Relaxed surfaces of Tl5SrVTiS8 (P2)

Miller indices refer to the conventional cell with roughly a = 7.5 Å, b = 7.7 Å, c = 7.3 Å, beta = 90.5°. A slab's termination, or an adsorbate's site, needn't be the most stable one. Unless it was free, the lattice is the bulk crystal's, which may come from another functional.

A (110) slab (32 S, 4 Sr, 4 Ti, 20 Tl and 4 V atoms), relaxed in r2SCAN+rVV10 with the first 18 atoms held:
64
Lattice="10.7461 0 0 -0.2112 14.6437 0 0 0 26.1425" pbc="T T F"
S 6.514 2 11.979
S 6.409 9.322 11.979
S 1.188 6.163 12.293
S 1.082 13.485 12.293
Tl 4.219 7.229 12.628
Tl 4.114 14.551 12.628
Tl 3.819 3.562 13.071
Tl 3.713 10.884 13.071
Tl 9.054 7.222 13.154
Tl 8.949 14.543 13.154
Tl 8.832 3.557 13.423
Tl 8.727 10.878 13.423
S 1.028 2.391 13.78
S 0.923 9.713 13.78
S 6.492 5.851 14.127
S 6.386 13.173 14.127
Sr 1.578 7.191 15.212
Sr 1.473 14.513 15.212
Tl 3.898 3.185 8.037
Tl 3.619 6.79 8.045
Tl 9.357 10.301 8.05
Tl 3.478 14.156 8.002
Tl 3.672 10.526 8.072
S 6.489 9.374 8.344
S 6.487 2.049 8.363
S 1.108 5.766 8.779
S 1.033 12.972 8.781
S 2.822 1.144 10.146
S 4.976 4.957 10.074
Sr 7.139 7.076 10.134
S 4.848 12.264 10.068
Sr 7.023 14.463 10.081
Ti 6.665 3.388 10.186
S 2.738 8.493 10.178
Ti 6.511 10.698 10.193
S 10.038 0.865 10.284
S 9.921 8.284 10.313
S 8.432 11.861 10.265
V 0.924 14.435 10.345
S 8.552 4.564 10.406
V 1.031 7.162 10.374
Tl 0.732 3.501 10.789
Tl 0.798 10.841 10.999
S 4.529 1.166 15.245
S 4.407 8.476 15.23
S 8.007 8.686 15.532
V 6.355 0.065 15.649
S 8.156 1.286 15.625
V 6.258 7.404 15.63
Ti 1.164 3.531 15.73
S 3.088 4.706 15.704
S 2.942 12.012 15.692
S 10.092 12.456 15.733
Ti 0.998 10.841 15.758
S 10.22 5.093 15.875
Tl 5.855 3.881 16.357
Tl 5.732 11.135 16.372
S 0.93 1.959 17.315
S 0.923 9.205 17.27
S 6.227 6.539 17.539
S 6.039 13.81 17.546
Tl 9.006 14.162 17.831
Tl 9.187 3.262 17.885
Tl 9.231 7.567 17.892

A (110) slab (16 S, 2 Sr, 2 Ti, 10 Tl and 2 V atoms), relaxed in r2SCAN+rVV10 with the first 9 atoms held:
32
Lattice="7.3226 0 0 0.1549 10.745 0 0 0 26.0599" pbc="T T F"
S 5.417 1.053 11.897
S 1.332 6.532 12.21
Tl 0.31 9.579 12.545
Tl 3.971 9.125 12.989
Tl 0.232 3.668 13.071
Tl 3.894 3.394 13.34
S 5.102 6.319 13.697
S 1.565 1.087 14.045
Sr 0.31 6.938 15.129
Tl 0.6 8.95 8.013
Tl 4.227 9.191 8.032
S 5.165 1.073 8.3
S 1.608 6.419 8.697
Sr 0.202 1.787 9.891
S 2.482 10.31 10.081
Ti 3.923 1.23 10.178
S 6.258 8.102 10.173
S 6.453 4.55 10.347
V 0.247 6.378 10.335
S 2.751 3.118 10.461
Tl 3.862 6.047 10.645
S 6.464 9.806 15.282
V 0.114 0.868 15.64
S 6.201 2.66 15.637
Ti 3.989 6.48 15.653
S 2.824 8.4 15.652
S 2.417 4.794 15.804
Tl 3.656 0.444 16.139
S 5.564 6.234 17.248
S 1.102 0.793 17.511
Tl 4.24 3.786 17.831
Tl 0.487 3.646 17.862

A (010) slab (16 S, 2 Sr, 2 Ti, 10 Tl and 2 V atoms), relaxed in r2SCAN+rVV10 with the first 12 atoms held:
32
Lattice="7.3226 0 0 0.1549 7.5149 0 0 0 29.2814" pbc="T T F"
Sr 0 0 11.956
Ti 3.661 0 12.698
Tl 0.077 3.757 12.854
Tl 3.739 3.757 13.238
S 5.262 1.089 13.901
S 2.216 6.426 13.901
S 1.41 2.648 15.38
S 6.067 4.867 15.38
Tl 0 0 15.941
Tl 3.661 0 16.576
V 0.077 3.757 16.64
Tl 3.739 3.757 17.102
S 1.434 2.686 7.649
S 6.044 4.829 7.649
Tl 0 0 8.157
V 0.077 3.757 8.864
Tl 3.661 0 9.138
Tl 3.739 3.757 9.306
S 6.309 2.259 10.069
S 1.169 5.255 10.069
S 2.529 1.448 11.383
S 4.949 6.066 11.383
S 6.295 2.356 17.859
S 1.183 5.158 17.859
S 2.47 1.492 19.061
S 5.007 6.023 19.061
Sr 0 0 19.796
Tl 0.077 3.757 20.269
Ti 3.661 0 20.357
Tl 3.739 3.757 20.821
S 5.219 1.141 21.492
S 2.259 6.374 21.492

A (100) slab (16 S, 2 Sr, 2 Ti, 10 Tl and 2 V atoms), relaxed in r2SCAN+rVV10 with the first 12 atoms held:
32
Lattice="7.3226 0 0 0 7.68 0 0 0 29.5159" pbc="T T F"
Ti 3.816 1.938 12.845
Sr 0.155 2.68 12.845
Tl 3.816 5.74 12.845
Tl 0.155 6.375 12.845
S 5.417 0.735 13.933
S 2.686 3.239 14.301
S 6.455 4.432 15.215
S 1.565 6.936 15.492
Tl 3.894 1.398 16.602
Tl 0.232 1.782 16.602
Tl 3.894 5.214 16.602
V 0.232 5.676 16.602
S 6.35 4.439 7.754
S 1.374 6.987 8.079
Tl 3.774 5.191 9.002
Tl 7.257 1.942 9.089
V 0.034 5.715 9.116
Tl 3.595 1.352 9.282
S 5.905 6.955 10.187
S 1.152 4.424 10.504
S 4.935 3.229 11.385
S 2.233 0.717 11.745
S 6.221 6.949 17.71
S 1.336 4.431 17.973
S 5.094 3.23 18.862
S 2.276 0.716 19.331
Tl 3.891 5.668 20.223
Sr 0.315 2.691 20.34
Tl 0.176 6.474 20.297
Ti 3.947 1.959 20.372
S 5.606 0.804 21.391
S 2.839 3.386 21.689

A (210) slab (32 S, 4 Sr, 4 Ti, 20 Tl and 4 V atoms), relaxed in r2SCAN+rVV10 with the first 32 atoms held:
64
Lattice="7.3226 0 0 0.1549 17.0997 0 0 0 30.9306" pbc="T T F"
S 2.371 6.787 12.506
Sr 0.31 9.012 12.629
Ti 3.971 8.346 12.955
Tl 0.387 16.756 13.023
S 1.332 2.646 13.105
S 1.72 13.999 13.137
Tl 4.049 16.411 13.192
S 2.84 10.154 13.692
S 6.61 11.627 13.988
Tl 0.31 5.433 14.38
S 5.102 1.976 14.45
S 5.572 7.744 14.462
Tl 3.971 4.863 14.659
V 0.387 13.355 14.687
Tl 4.049 12.94 14.891
S 6.377 14.975 15.131
S 2.526 16.988 15.881
Sr 0.31 2.114 16.004
Ti 3.971 1.447 16.33
Tl 0.387 9.858 16.399
S 1.72 7.101 16.512
S 1.487 12.847 16.48
Tl 4.049 9.512 16.567
S 2.84 3.256 17.067
S 6.61 4.729 17.363
S 5.572 0.845 17.837
S 5.257 12.177 17.825
Tl 0.465 15.634 17.755
Tl 4.126 15.064 18.034
V 0.387 6.457 18.062
Tl 4.049 6.041 18.266
S 6.377 8.076 18.506
S 5.429 15.914 7.696
Tl 4.471 1.475 8.24
S 2.579 13.745 9.152
Sr 0.521 15.867 9.373
Ti 4.201 15.262 9.471
S 1.746 3.702 9.755
Tl 0.664 6.264 9.918
Tl 4.158 6.334 10.082
S 2.927 0.018 10.183
S 6.555 1.373 10.593
S 5.744 14.575 11.048
S 5.11 8.891 11.056
V 0.333 3.104 11.241
Tl 0.379 12.386 11.25
Tl 4.02 11.966 11.401
S 6.322 4.778 11.631
Tl 3.967 2.681 11.706
S 2.302 10.142 19.087
Ti 4.009 11.598 19.667
Sr 0.282 12.383 19.651
Tl 0.424 2.763 19.84
S 1.462 5.911 19.797
S 1.772 0.118 19.966
Tl 4.072 2.235 20.013
S 2.93 13.496 20.266
S 6.412 15.067 20.28
Tl 0.467 8.682 21.038
S 5.548 10.917 21.118
V 0.273 16.599 21.303
S 6.235 1.227 21.767
Tl 3.796 15.708 22.033
S 1.037 15.812 23.054
